Relaxed surfaces of NbOBr2 (C2)

Miller indices refer to the conventional cell with roughly a = 14.4 Å, b = 3.9 Å, c = 7.1 Å, beta = 105.2°. A slab's termination, or an adsorbate's site, needn't be the most stable one. Unless it was free, the lattice is the bulk crystal's, which may come from another functional.

A (100) slab (8 Br, 4 Nb and 4 O atoms), relaxed in r2SCAN+rVV10:
16
Lattice="3.8824 0 0 0 7.0263 0 0 0 25.8048" pbc="T T F"
Br 0.141 6.786 7.438
Br 0.17 3.278 7.769
O 2.065 1.314 9.536
Nb 3.877 1.266 9.535
O 2.066 5.235 9.548
Nb 3.878 5.285 9.539
Br 0.166 3.269 11.312
Br 0.146 6.796 11.631
Br 2.087 4.919 14.174
Br 2.107 1.419 14.493
O 0.124 3.374 16.269
Nb 1.936 3.422 16.27
Nb 1.937 6.43 16.265
O 0.125 6.48 16.256
Br 2.111 1.411 18.035
Br 2.082 4.929 18.366

A (100) slab (12 Br, 6 Nb and 6 O atoms), relaxed in r2SCAN+rVV10 with the first 8 atoms held:
24
Lattice="3.8824 0 0 0 7.0263 0 0 0 32.6403" pbc="T T F"
Br 2.084 4.913 14.225
Br 2.108 1.413 14.544
O 0.125 3.367 16.329
Nb 1.936 3.415 16.324
Nb 1.936 6.427 16.317
O 0.125 6.475 16.312
Br 2.108 1.402 18.096
Br 2.084 4.929 18.415
Br 0.14 6.783 7.495
Br 0.17 3.274 7.825
O 2.065 1.311 9.592
Nb 3.878 1.263 9.592
O 2.067 5.232 9.604
Nb 3.88 5.282 9.596
Br 0.166 3.267 11.369
Br 0.145 6.793 11.689
Br 0.145 3.049 20.952
Br 0.166 6.575 21.271
O 2.065 1.505 23.048
Nb 3.878 1.552 23.048
O 2.067 4.61 23.036
Nb 3.88 4.56 23.044
Br 0.17 6.568 24.815
Br 0.14 3.059 25.145
